Relaxed structures from a DFT study of interstitial H in amorphous Ga2O3

They can include metastable forms and reference structures, such as a clean host or a free molecule. Learned potentials proposed many of the starting structures, and made any amorphous part.

A periodic cell (Ga72HO108, charge -1), relaxed in r2SCAN:
181
Lattice="12.9124 0 0 0 12.9124 0 0 0 12.9124" pbc="T T T"
Ga 4.51 5.05 0.018
Ga 10.222 6.49 0.038
O 4.628 3.13 0.265
O 4.146 6.88 0.268
Ga 0.294 3.313 0.675
Ga 7.963 1.941 0.828
O 0.34 8.91 0.816
O 0.961 1.65 0.961
O 11.355 3.376 0.953
O 7.524 10.201 1.049
Ga 8.291 11.869 1.022
O 9.228 5.119 1.121
O 7.085 0.36 1.171
Ga 0.896 10.579 1.291
Ga 7.43 5.075 1.414
O 11.442 6.261 1.427
Ga 0.38 6.42 1.412
O 2.692 11.008 1.437
Ga 11.027 0.206 1.625
O 0.13 12.255 1.619
O 1.052 4.645 1.706
Ga 4.082 9.819 1.67
Ga 3.721 12.577 1.67
O 9.44 1.347 1.845
O 6.992 3.288 1.764
O 10.018 11.545 1.76
O 4.426 5.017 1.985
Ga 5.119 3.128 2.069
Ga 4.747 7.072 2.118
O 5.583 8.803 2.145
O 4.847 1.221 2.281
Ga 10.647 4.571 2.259
O 3.115 8.273 2.268
O 5.104 11.457 2.347
O 6.791 6.451 2.421
Ga 0.772 0.851 2.742
Ga 6.351 0.094 2.899
Ga 6.837 9.958 2.926
O 2.581 0.267 3.024
O 11.784 1.009 3.085
O 0.478 7.118 3.132
O 0.918 10.108 3.232
O 7.757 11.677 3.183
Ga 1.732 8.469 3.402
O 9.55 3.598 3.507
Ga 0.787 4.252 3.515
Ga 9.494 10.914 3.454
Ga 9.062 1.835 3.591
O 11.959 4.844 3.642
O 1.218 2.504 3.741
O 8.595 9.312 3.675
O 4.29 3.166 3.769
O 7.284 1.478 3.914
Ga 3.819 1.354 4.003
O 9.758 6.311 4.016
O 4.656 6.654 4.002
Ga 3.874 4.95 4.116
Ga 11.717 6.738 4.056
Ga 6.477 6.434 4.225
O 11.105 8.503 4.372
O 2.045 5.212 4.475
Ga 1.503 11.301 4.524
O 5.313 0.167 4.614
O 10.906 11.272 4.57
O 6.019 10.162 4.726
O 0.608 12.882 4.67
O 7.182 4.841 4.806
Ga 9.03 4.775 4.797
Ga 9.216 7.945 4.816
Ga 11.613 0.226 4.861
O 9.821 0.839 4.925
O 3.18 10.65 4.95
O 2.134 8.073 5.204
O 7.297 7.638 5.328
Ga 4.799 11.441 5.258
Ga 1.214 1.783 5.492
Ga 11.722 9.831 5.461
O 2.963 1.113 5.614
Ga 6.66 1.268 5.676
Ga 1.399 6.482 5.746
O 12.278 1.852 5.766
O 12.464 6.434 5.821
O 4.664 4.869 5.868
O 0.502 10.416 5.853
Ga 6.371 9.011 6.127
O 7.817 2.749 6.252
Ga 6.256 3.955 6.262
O 9.879 4.536 6.419
Ga 2.896 9.327 6.412
O 5.33 2.282 6.525
O 9.805 7.385 6.516
O 7.694 0.012 6.653
Ga 9.459 0.5 6.69
O 1.81 2.955 6.837
O 4.641 8.865 6.862
O 11.052 12.484 6.941
Ga 11.18 5.727 7.014
O 5.096 11.881 7.074
Ga 3.537 2.091 7.187
Ga 11.763 2.553 7.331
O 2.09 5.739 7.267
O 11.697 9.396 7.321
O 7.492 9.939 7.276
Ga 3.89 5.37 7.422
O 2.43 10.793 7.536
Ga 8.663 3.678 7.608
O 9.989 1.981 7.729
O 12.292 4.278 7.657
O 7.111 4.84 7.707
Ga 0.614 10.093 7.708
Ga 6.821 11.632 7.652
O 1.571 8.456 7.825
Ga 1.218 4.267 8.046
Ga 10.46 8.21 7.987
O 4.834 6.632 8.239
O 3.854 3.748 8.325
O 3.181 0.687 8.366
Ga 3.758 11.62 8.497
Ga 11.883 12.722 8.56
O 12.588 1.545 8.669
O 10.825 6.457 8.714
Ga 4.827 8.547 8.779
Ga 6.521 6.13 8.942
O 6.642 8.107 9.013
O 0.078 11.322 9.055
O 9.399 3.818 9.274
Ga 7.784 9.583 9.279
O 4.833 10.31 9.323
O 7.525 11.531 9.319
O 9.562 8.923 9.35
Ga 1.775 7.774 9.51
Ga 9.878 1.827 9.681
O 1.497 3.495 9.664
O 1.099 6.129 9.749
O 10.582 0.013 9.841
O 8.159 1.262 9.862
Ga 9.734 5.51 9.917
Ga 2.606 0.852 10.114
Ga 3.911 3.864 10.149
O 8.004 6.159 10.167
O 3.515 8.005 10.175
O 5.479 5.051 10.253
O 3.173 12.008 10.317
Ga 0.086 2.499 10.389
H 6.19 4.369 10.514
O 0.695 8.924 10.592
O 3.822 2.104 10.732
O 11.166 2.528 10.829
Ga 7.261 2.712 10.754
Ga 0.045 10.646 10.787
Ga 7.37 12.633 10.868
O 0.995 0.996 11.042
O 8.251 9.815 11.156
Ga 1.38 5.188 11.268
Ga 9.882 8.968 11.253
O 11.137 10.504 11.319
Ga 10.458 12.211 11.531
O 6.415 1.199 11.64
O 3.185 4.837 11.554
O 10.419 5.183 11.589
Ga 4.27 11.379 11.631
O 6.13 8.18 11.748
O 6.11 11.41 11.698
Ga 7.314 6.758 11.803
O 11.192 7.792 11.826
Ga 4.269 8.104 11.849
O 0.322 3.798 11.856
Ga 0.045 8.128 12.134
Ga 4.748 1.566 12.248
O 0.863 11.375 12.216
O 8.761 12.366 12.151
O 8.709 2.705 12.262
Ga 10.392 3.453 12.262
Ga 6.837 9.803 12.322
O 8.801 7.567 12.505
O 0.918 6.545 12.561
O 4.156 9.786 12.602
Ga 0.451 0.203 12.723
O 11.45 0.354 12.704
O 3.872 0.025 12.76
O 6.48 5.406 12.756

A periodic cell (Ga72HO108, charge -1), relaxed in HSE06:
181
Lattice="12.9124 0 0 0 12.9124 0 0 0 12.9124" pbc="T T T"
Ga 4.518 5.06 0
Ga 10.222 6.495 0.033
O 4.655 3.129 0.242
O 4.154 6.893 0.252
Ga 0.28 3.317 0.676
O 0.342 8.936 0.81
Ga 7.988 1.966 0.866
O 11.343 3.397 0.946
O 0.93 1.654 0.959
O 7.523 10.206 1.049
Ga 8.287 11.873 1.023
O 9.22 5.137 1.126
O 7.109 0.382 1.172
Ga 0.908 10.589 1.294
Ga 7.421 5.09 1.401
O 11.432 6.264 1.425
Ga 0.365 6.396 1.421
O 2.701 11.018 1.456
Ga 11.028 0.204 1.63
O 0.137 12.257 1.616
O 1.034 4.633 1.722
Ga 4.08 9.818 1.673
Ga 3.735 12.587 1.679
O 6.993 3.308 1.771
O 10.011 11.554 1.768
O 9.454 1.357 1.873
O 4.439 5.02 1.937
Ga 5.116 3.149 2.051
Ga 4.745 7.064 2.106
O 5.576 8.808 2.158
O 4.873 1.24 2.285
Ga 10.635 4.583 2.257
O 3.121 8.271 2.276
O 5.113 11.47 2.345
O 6.779 6.451 2.42
Ga 0.774 0.85 2.736
Ga 6.363 0.108 2.897
Ga 6.832 9.967 2.924
O 2.594 0.326 2.992
O 11.789 0.989 3.091
O 0.469 7.118 3.128
O 0.931 10.1 3.234
O 7.757 11.679 3.174
Ga 1.729 8.457 3.398
O 9.55 3.607 3.517
Ga 0.77 4.252 3.528
Ga 9.49 10.915 3.453
Ga 9.078 1.841 3.617
O 11.948 4.859 3.638
O 4.269 3.188 3.745
O 8.591 9.323 3.68
O 1.186 2.506 3.753
O 7.303 1.472 3.929
Ga 3.833 1.37 3.992
O 9.753 6.32 4.016
O 4.648 6.621 3.985
Ga 11.71 6.747 4.062
Ga 3.854 4.944 4.156
Ga 6.467 6.429 4.218
O 11.1 8.507 4.381
O 2.026 5.214 4.488
Ga 1.491 11.274 4.539
O 5.318 0.177 4.608
O 10.893 11.272 4.582
O 0.622 12.866 4.65
O 6.014 10.176 4.721
Ga 9.025 4.79 4.795
O 7.179 4.851 4.821
Ga 9.206 7.95 4.811
Ga 11.621 0.214 4.857
O 9.837 0.845 4.944
O 3.178 10.659 4.962
O 2.12 8.075 5.209
Ga 4.797 11.454 5.249
O 7.281 7.648 5.305
Ga 1.223 1.76 5.483
Ga 11.706 9.831 5.476
O 2.975 1.116 5.598
Ga 6.665 1.264 5.685
O 12.297 1.799 5.79
O 12.454 6.434 5.824
Ga 1.388 6.488 5.761
O 4.657 4.866 5.887
O 0.485 10.415 5.863
Ga 6.364 9.017 6.11
O 7.807 2.749 6.267
Ga 6.255 3.955 6.269
O 9.863 4.546 6.417
Ga 2.901 9.326 6.412
O 5.327 2.284 6.517
O 9.789 7.399 6.507
O 7.694 0.012 6.666
Ga 9.461 0.487 6.7
O 1.817 2.923 6.835
O 4.64 8.842 6.844
Ga 11.184 5.705 7.012
O 11.038 12.463 6.965
O 5.099 11.893 7.059
Ga 3.542 2.073 7.185
Ga 11.766 2.523 7.335
O 2.079 5.719 7.268
O 11.697 9.382 7.325
O 7.477 9.933 7.27
Ga 3.88 5.365 7.44
O 2.43 10.787 7.535
Ga 8.66 3.682 7.607
O 12.294 4.252 7.619
O 9.994 1.97 7.732
O 7.107 4.839 7.71
Ga 0.614 10.084 7.712
Ga 6.812 11.621 7.654
O 1.578 8.46 7.838
Ga 1.217 4.232 8.018
Ga 10.457 8.198 7.977
O 4.83 6.628 8.245
O 3.833 3.741 8.332
O 3.183 0.676 8.368
Ga 3.764 11.615 8.487
Ga 11.879 12.709 8.571
O 12.581 1.532 8.682
O 10.814 6.442 8.697
Ga 4.839 8.548 8.765
Ga 6.519 6.128 8.938
O 6.645 8.1 9.013
O 0.075 11.309 9.057
O 9.409 3.816 9.26
O 9.565 8.911 9.342
Ga 7.789 9.574 9.27
O 4.866 10.315 9.259
O 7.531 11.519 9.312
Ga 1.789 7.798 9.53
Ga 9.887 1.824 9.683
O 1.46 3.527 9.661
O 1.106 6.171 9.784
O 10.597 0.017 9.86
O 8.18 1.248 9.875
Ga 9.726 5.503 9.911
Ga 2.612 0.831 10.118
Ga 3.92 3.856 10.152
O 5.479 5.042 10.243
O 8.002 6.159 10.16
O 3.533 8.036 10.171
O 3.211 12.003 10.319
Ga 0.088 2.502 10.396
H 6.184 4.374 10.507
O 0.709 8.934 10.618
O 3.802 2.103 10.733
Ga 7.249 2.686 10.747
O 11.167 2.536 10.83
Ga 0.048 10.645 10.795
Ga 7.375 12.613 10.86
O 1.003 1.003 11.041
O 8.264 9.803 11.143
Ga 9.898 8.968 11.24
Ga 1.384 5.192 11.267
O 11.141 10.505 11.313
O 3.189 4.835 11.546
Ga 10.455 12.205 11.537
O 6.387 1.157 11.587
O 10.401 5.186 11.586
Ga 4.278 11.396 11.666
O 6.114 11.385 11.688
Ga 7.322 6.769 11.791
O 11.199 7.796 11.832
Ga 4.282 8.125 11.847
O 6.14 8.191 11.752
O 0.333 3.801 11.862
Ga 0.053 8.124 12.148
O 8.758 12.338 12.149
Ga 4.753 1.567 12.232
O 0.865 11.394 12.209
O 8.711 2.693 12.28
Ga 10.381 3.458 12.257
Ga 6.865 9.802 12.317
O 8.808 7.57 12.492
O 0.912 6.54 12.583
O 4.141 9.795 12.61
Ga 0.442 0.209 12.721
O 11.443 0.342 12.712
O 6.486 5.424 12.741
O 3.885 0.032 12.772

A periodic cell (Ga72HO108, charge -1), relaxed in r2SCAN:
181
Lattice="12.9124 0 0 0 12.9124 0 0 0 12.9124" pbc="T T T"
Ga 4.402 4.98 0.07
Ga 10.086 6.565 0.082
O 4.08 6.821 0.294
O 4.246 3.118 0.419
Ga 0.29 3.328 0.677
O 0.293 8.943 0.746
Ga 7.769 2.009 0.773
O 11.345 3.39 0.932
O 0.958 1.66 0.957
O 9.193 4.934 1.049
Ga 8.26 11.832 0.965
O 7.054 0.303 1.103
O 7.63 10.114 1.066
Ga 0.9 10.582 1.267
Ga 7.397 5.072 1.439
O 11.357 6.284 1.416
Ga 0.319 6.419 1.361
O 2.703 11.022 1.42
Ga 10.914 0.348 1.585
O 0.15 12.262 1.595
O 9.34 1.483 1.747
O 1.029 4.671 1.705
Ga 4.068 9.793 1.67
O 9.972 11.649 1.745
Ga 3.745 12.572 1.701
O 6.91 3.321 1.874
Ga 5.024 3.145 2.115
O 4.374 5.061 2.105
O 5.606 8.783 2.06
Ga 4.723 7.053 2.154
O 4.851 1.209 2.322
Ga 10.644 4.57 2.259
O 3.131 8.273 2.315
O 6.79 6.458 2.432
O 5.106 11.417 2.373
Ga 0.768 0.852 2.717
Ga 6.356 0.075 2.881
Ga 6.84 9.915 2.932
O 11.761 1.072 3.021
O 2.592 0.225 3.063
O 0.459 7.129 3.078
O 0.941 10.11 3.211
O 7.719 11.648 3.181
Ga 1.716 8.452 3.413
Ga 9.479 10.951 3.433
Ga 9.021 1.889 3.545
O 9.567 3.624 3.526
Ga 0.81 4.275 3.518
O 11.973 4.859 3.633
O 1.243 2.514 3.726
O 8.613 9.329 3.68
O 7.276 1.452 3.887
O 4.276 3.163 3.853
Ga 3.838 1.332 4.047
O 9.773 6.325 4.007
O 4.679 6.693 4.066
Ga 11.738 6.748 4.065
Ga 3.889 4.978 4.184
Ga 6.495 6.431 4.238
O 11.134 8.525 4.362
O 2.049 5.222 4.524
Ga 1.572 11.348 4.454
O 10.93 11.31 4.501
O 5.333 0.143 4.622
O 0.594 12.898 4.582
O 5.984 10.075 4.732
Ga 11.61 0.262 4.791
O 9.808 0.841 4.844
O 7.204 4.842 4.801
Ga 9.057 4.79 4.836
Ga 9.241 7.962 4.806
O 3.2 10.627 4.981
O 2.125 8.069 5.209
Ga 4.822 11.415 5.237
O 7.326 7.627 5.341
Ga 11.799 9.894 5.37
Ga 1.243 1.773 5.468
O 2.964 1.038 5.647
Ga 6.676 1.262 5.665
O 12.316 1.833 5.748
Ga 1.42 6.488 5.818
O 12.481 6.481 5.831
O 0.563 10.507 5.813
O 4.736 4.933 5.957
O 7.84 2.735 6.2
Ga 6.305 3.931 6.24
Ga 6.352 8.953 6.155
O 9.892 4.54 6.432
Ga 2.915 9.285 6.434
O 5.336 2.27 6.519
O 9.807 7.407 6.508
O 7.713 0.014 6.646
Ga 9.469 0.542 6.629
O 1.857 2.91 6.843
O 4.624 8.618 6.916
O 11.027 12.491 6.918
Ga 11.183 5.731 7.023
O 5.118 11.862 7.054
Ga 3.561 2.024 7.226
O 11.748 9.496 7.233
O 7.502 9.95 7.221
Ga 11.794 2.642 7.261
O 2.204 5.75 7.312
O 12.399 4.338 7.527
O 10.061 2.028 7.604
Ga 3.991 5.318 7.562
O 2.502 10.738 7.6
Ga 6.84 11.63 7.634
Ga 8.669 3.528 7.71
O 7.2 4.79 7.697
Ga 0.635 10.175 7.662
O 1.509 8.47 7.78
Ga 10.562 8.291 7.882
Ga 1.29 4.254 8.01
O 3.244 0.629 8.443
O 3.843 3.664 8.385
Ga 3.848 11.574 8.53
Ga 11.805 12.809 8.541
O 12.499 1.639 8.697
O 4.928 6.372 8.7
O 10.949 6.614 8.7
Ga 6.766 6.133 8.847
O 6.758 8.046 8.832
Ga 4.889 8.469 8.838
O 0.071 11.432 9.005
O 9.882 4.047 9.062
O 8.162 2.179 9.236
O 9.659 9.109 9.196
Ga 7.825 9.555 9.168
O 5.05 10.273 9.212
O 7.641 11.509 9.282
Ga 1.728 7.831 9.48
Ga 9.976 2.101 9.604
O 1.424 3.579 9.671
O 10.415 0.203 9.77
O 1.063 6.206 9.758
Ga 9.901 5.634 9.906
O 3.473 8.108 10.143
Ga 2.638 0.734 10.199
Ga 4.163 3.673 10.195
O 8.053 6.074 10.2
Ga 0.084 2.525 10.428
O 5.96 3.898 10.412
O 3.238 11.882 10.364
O 0.577 8.961 10.537
Ga 7.128 2.55 10.683
Ga 0.117 10.742 10.735
O 6.255 0.882 10.883
O 3.72 2.027 10.905
O 11.156 2.587 10.948
Ga 7.189 12.231 10.915
O 0.956 0.953 11.009
Ga 10.042 9.227 11.033
Ga 1.488 5.125 11.14
O 8.262 9.629 11.103
O 11.171 10.717 11.194
O 3.367 4.928 11.348
Ga 10.412 12.397 11.455
O 10.402 5.279 11.628
O 6.068 8.023 11.639
Ga 7.235 6.564 11.825
O 6.098 11.069 11.825
Ga 4.257 11.296 11.769
O 0.441 3.792 11.875
O 11.025 7.925 11.854
Ga 4.197 8.021 11.852
O 8.564 2.689 12.091
Ga 12.879 8.117 12.085
O 8.696 12.309 12.058
O 0.905 11.407 12.198
Ga 4.879 1.583 12.298
Ga 10.255 3.544 12.317
Ga 6.979 9.461 12.415
O 0.84 6.533 12.501
O 4.001 9.67 12.623
Ga 0.431 0.214 12.739
O 11.421 0.401 12.694
H 6.31 2.273 12.704
O 6.357 5.269 12.788
O 8.489 7.407 12.816
O 4.048 12.901 12.802

A periodic cell (Ga72HO108, charge -1), relaxed in HSE06:
181
Lattice="12.9124 0 0 0 12.9124 0 0 0 12.9124" pbc="T T T"
Ga 4.407 4.984 0.062
Ga 10.087 6.569 0.076
O 4.09 6.83 0.283
O 4.259 3.118 0.404
Ga 0.275 3.335 0.674
O 0.289 8.974 0.742
Ga 7.782 2.011 0.786
O 11.334 3.412 0.926
O 0.927 1.669 0.951
Ga 8.259 11.825 0.969
O 7.079 0.308 1.112
O 9.184 4.952 1.053
O 7.618 10.115 1.063
Ga 0.914 10.593 1.272
Ga 7.388 5.078 1.426
O 11.346 6.287 1.413
Ga 0.302 6.4 1.373
O 2.715 11.029 1.435
Ga 10.909 0.348 1.584
O 0.164 12.265 1.588
O 1.009 4.662 1.717
Ga 4.069 9.793 1.678
O 9.97 11.651 1.75
Ga 3.763 12.58 1.699
O 9.35 1.489 1.763
O 6.91 3.328 1.863
Ga 5.027 3.15 2.097
O 4.377 5.06 2.075
Ga 4.72 7.047 2.147
O 5.596 8.785 2.089
O 4.885 1.218 2.319
Ga 10.63 4.583 2.258
O 3.133 8.27 2.319
O 6.776 6.45 2.428
O 5.113 11.424 2.374
Ga 0.778 0.852 2.704
Ga 6.37 0.081 2.884
Ga 6.833 9.924 2.935
O 2.61 0.295 3.014
O 11.767 1.053 3.016
O 0.448 7.13 3.079
O 0.954 10.098 3.213
O 7.723 11.646 3.176
Ga 1.716 8.438 3.411
Ga 9.479 10.946 3.43
O 9.563 3.633 3.531
Ga 0.793 4.274 3.526
Ga 9.033 1.894 3.558
O 11.963 4.872 3.629
O 1.206 2.516 3.74
O 8.61 9.335 3.681
O 4.263 3.172 3.828
O 7.294 1.445 3.899
Ga 3.853 1.342 4.03
O 9.768 6.334 4.011
O 4.671 6.665 4.055
Ga 11.729 6.755 4.076
Ga 3.878 4.968 4.194
Ga 6.487 6.429 4.23
O 11.129 8.528 4.375
O 2.038 5.22 4.525
Ga 1.55 11.31 4.477
O 10.919 11.309 4.512
O 5.337 0.151 4.618
O 0.613 12.877 4.552
O 5.978 10.096 4.733
Ga 11.62 0.25 4.769
Ga 9.054 4.803 4.837
O 7.204 4.854 4.814
Ga 9.229 7.967 4.803
O 9.827 0.85 4.854
O 3.195 10.635 4.992
O 2.113 8.069 5.218
Ga 4.815 11.431 5.237
O 7.303 7.64 5.319
Ga 11.773 9.893 5.395
Ga 1.254 1.747 5.457
O 2.978 1.038 5.627
Ga 6.68 1.265 5.67
O 12.338 1.76 5.78
Ga 1.413 6.484 5.821
O 12.474 6.473 5.838
O 0.539 10.502 5.827
O 4.727 4.921 5.962
Ga 6.345 8.965 6.143
O 7.83 2.74 6.212
Ga 6.306 3.936 6.247
O 9.88 4.55 6.43
Ga 2.915 9.286 6.441
O 5.335 2.273 6.512
O 9.778 7.43 6.501
Ga 9.473 0.529 6.63
O 7.713 0.018 6.653
O 1.864 2.875 6.841
O 4.624 8.629 6.912
Ga 11.194 5.697 7.029
O 10.998 12.459 6.953
O 5.12 11.87 7.051
Ga 3.569 2.008 7.219
O 11.749 9.479 7.246
O 7.49 9.949 7.219
Ga 11.798 2.603 7.264
O 2.193 5.727 7.308
O 12.41 4.3 7.487
O 10.06 2.02 7.6
Ga 3.983 5.31 7.566
O 2.495 10.745 7.593
Ga 6.837 11.627 7.63
Ga 8.669 3.527 7.713
O 7.199 4.79 7.702
Ga 0.633 10.17 7.672
O 1.527 8.482 7.802
Ga 10.554 8.275 7.875
Ga 1.296 4.218 7.986
O 3.244 0.624 8.442
O 3.828 3.66 8.391
Ga 3.842 11.578 8.522
Ga 11.788 12.792 8.556
O 12.48 1.623 8.715
O 4.934 6.378 8.673
O 10.938 6.596 8.681
Ga 6.768 6.148 8.829
O 6.754 8.056 8.841
Ga 4.894 8.481 8.83
O 9.901 4.046 9.044
O 0.062 11.421 9.013
O 9.659 9.085 9.197
Ga 7.835 9.555 9.161
O 5.043 10.282 9.19
O 8.179 2.201 9.25
O 7.636 11.501 9.276
Ga 1.744 7.851 9.503
Ga 9.989 2.102 9.599
O 1.391 3.601 9.665
O 10.412 0.207 9.789
O 1.072 6.241 9.791
Ga 9.891 5.626 9.895
O 3.496 8.112 10.146
Ga 2.642 0.728 10.2
Ga 4.167 3.664 10.198
O 8.047 6.078 10.185
Ga 0.082 2.529 10.434
O 5.957 3.876 10.42
O 3.253 11.887 10.365
O 0.595 8.969 10.563
Ga 7.136 2.544 10.695
Ga 0.116 10.74 10.745
O 6.276 0.876 10.886
O 3.73 2.015 10.896
O 11.155 2.596 10.949
Ga 7.198 12.224 10.909
O 0.967 0.969 11.012
Ga 10.05 9.222 11.028
Ga 1.489 5.13 11.139
O 8.276 9.633 11.094
O 11.171 10.716 11.187
O 3.363 4.914 11.349
Ga 10.408 12.388 11.463
O 10.378 5.283 11.62
O 6.08 8.032 11.646
Ga 7.242 6.573 11.814
O 6.103 11.063 11.807
Ga 4.267 11.302 11.771
O 0.445 3.799 11.877
O 11.034 7.93 11.856
Ga 4.215 8.039 11.856
O 8.566 2.693 12.106
Ga 12.885 8.12 12.102
O 8.696 12.292 12.062
O 0.907 11.426 12.189
Ga 4.886 1.584 12.292
Ga 10.251 3.551 12.312
Ga 6.995 9.469 12.402
O 0.832 6.537 12.527
O 4.01 9.682 12.63
Ga 0.425 0.219 12.737
O 11.416 0.39 12.698
H 6.318 2.272 12.698
O 6.362 5.283 12.774
O 8.498 7.412 12.799
O 4.07 12.9 12.803

A periodic cell (Ga72HO108, charge -1), relaxed in r2SCAN:
181
Lattice="12.9124 0 0 0 12.9124 0 0 0 12.9124" pbc="T T T"
Ga 10.252 6.547 0.046
O 4.116 6.965 0.226
O 4.297 3.225 0.359
Ga 7.717 1.964 0.636
Ga 0.335 3.321 0.693
O 0.528 8.763 0.756
O 11.372 3.389 0.936
O 0.983 1.645 0.956
O 7.445 10.247 0.98
Ga 8.258 11.883 0.989
O 9.231 5.174 1.105
O 7.024 0.315 1.193
O 2.746 10.928 1.236
Ga 0.926 10.501 1.255
Ga 7.423 5.077 1.373
O 11.487 6.253 1.401
Ga 0.435 6.457 1.365
Ga 10.831 0.428 1.52
O 9.966 11.724 1.609
O 0.259 12.213 1.572
O 9.298 1.553 1.69
O 6.873 3.327 1.696
O 1.081 4.659 1.722
Ga 3.609 12.561 1.68
Ga 4.183 9.858 1.752
O 4.435 5.141 1.932
Ga 5.011 3.248 2.092
Ga 4.751 7.077 2.139
Ga 10.663 4.603 2.244
O 5.657 8.79 2.181
O 4.765 1.307 2.28
O 3.203 8.307 2.32
O 6.823 6.454 2.399
O 4.979 11.512 2.412
Ga 0.741 0.819 2.7
Ga 10.564 10.003 2.672
Ga 6.23 0.132 2.868
Ga 7.057 9.774 2.935
O 2.549 0.235 3.048
O 11.748 1.033 2.966
O 0.513 7.11 3.122
O 1.02 10.095 3.206
O 7.57 11.648 3.205
Ga 1.776 8.438 3.418
Ga 8.976 1.887 3.496
O 9.546 3.626 3.481
Ga 0.807 4.266 3.525
O 11.97 4.847 3.645
O 8.731 9.234 3.562
O 1.191 2.496 3.736
O 4.231 3.257 3.809
O 7.225 1.485 3.878
H 8.231 11.729 3.905
Ga 3.762 1.395 3.993
O 9.8 6.315 4.036
O 4.695 6.638 4.036
Ga 11.767 6.737 4.076
Ga 6.521 6.414 4.2
Ga 3.85 5.006 4.306
O 11.034 11.224 4.399
O 11.165 8.504 4.463
Ga 1.493 11.289 4.539
O 5.256 0.178 4.604
O 2.022 5.222 4.556
O 0.568 12.869 4.591
Ga 11.537 0.136 4.67
O 6.023 10.066 4.747
O 9.771 0.848 4.819
O 7.188 4.799 4.771
Ga 9.047 4.788 4.787
Ga 9.24 7.956 4.827
O 3.172 10.631 5.027
O 2.172 8.046 5.213
Ga 4.824 11.397 5.175
O 7.327 7.605 5.325
Ga 1.142 1.736 5.467
Ga 11.69 9.935 5.533
O 2.914 1.102 5.598
Ga 6.602 1.257 5.642
O 12.207 1.743 5.756
Ga 1.406 6.511 5.848
O 12.481 6.409 5.855
O 0.527 10.434 5.907
O 4.711 4.973 6.004
Ga 6.265 3.944 6.239
Ga 6.347 8.918 6.162
O 7.786 2.702 6.256
O 9.874 4.497 6.418
Ga 2.928 9.267 6.448
O 5.281 2.3 6.471
O 9.824 7.342 6.538
Ga 9.423 0.522 6.594
O 7.662 12.902 6.559
O 1.744 2.89 6.851
O 4.623 8.58 6.923
Ga 11.162 5.712 7
O 5.107 11.825 7.018
O 10.892 12.396 6.966
Ga 3.492 2.042 7.178
O 7.507 9.886 7.245
Ga 11.769 2.493 7.32
O 2.141 5.686 7.308
O 11.685 9.393 7.37
Ga 8.673 3.628 7.582
O 12.257 4.233 7.649
O 7.189 4.868 7.619
Ga 3.921 5.321 7.593
Ga 6.84 11.581 7.573
O 9.942 1.994 7.741
Ga 0.623 10.051 7.738
O 2.498 10.641 7.681
O 1.513 8.358 7.767
Ga 1.192 4.232 8.037
Ga 10.457 8.184 8.012
O 3.217 0.617 8.36
O 3.823 3.639 8.354
Ga 3.866 11.539 8.506
Ga 11.756 12.66 8.551
O 12.52 1.466 8.68
O 10.797 6.388 8.725
O 4.832 6.347 8.761
Ga 4.905 8.462 8.837
O 6.721 7.986 8.857
Ga 6.657 6.006 8.962
O 0.021 11.311 9.043
Ga 7.773 9.551 9.221
O 5.101 10.27 9.212
O 7.687 11.566 9.184
O 9.102 3.763 9.399
O 9.536 8.859 9.386
Ga 1.769 7.76 9.481
Ga 9.806 1.819 9.686
O 1.415 3.479 9.663
O 1.13 6.111 9.725
O 10.463 0.031 9.861
O 7.982 1.387 9.904
Ga 9.734 5.471 9.934
Ga 2.63 0.774 10.102
Ga 4.263 3.694 10.128
O 6.079 4.076 10.144
O 8.01 6.119 10.241
O 3.477 8.191 10.169
O 3.246 11.928 10.314
Ga 0.065 2.428 10.398
O 0.632 8.887 10.519
O 3.903 1.978 10.733
Ga 7.5 12.609 10.707
O 11.123 2.578 10.781
Ga 7.322 2.927 10.812
Ga 12.88 10.598 10.763
O 1.027 0.943 11.032
Ga 1.506 5.039 11.137
O 8.152 9.865 11.113
O 3.418 4.885 11.306
Ga 9.813 8.993 11.291
O 11.06 10.527 11.307
O 10.472 5.232 11.581
O 6.128 8.19 11.582
O 6.141 11.677 11.582
Ga 10.46 12.242 11.583
Ga 4.305 11.524 11.72
Ga 7.317 6.82 11.833
O 11.194 7.846 11.85
Ga 4.282 8.179 11.827
O 0.402 3.727 11.861
O 6.458 1.75 12.022
Ga 0.088 8.018 12.065
O 8.735 12.506 12.105
O 8.651 2.967 12.192
O 0.809 11.315 12.172
Ga 10.421 3.511 12.256
Ga 6.684 9.912 12.252
Ga 4.672 1.69 12.389
O 0.957 6.425 12.479
O 8.812 7.627 12.5
O 4.554 9.888 12.611
Ga 0.47 0.156 12.742
O 11.483 0.443 12.661
O 6.449 5.428 12.695
O 3.856 0.099 12.803
Ga 4.462 5.122 12.909
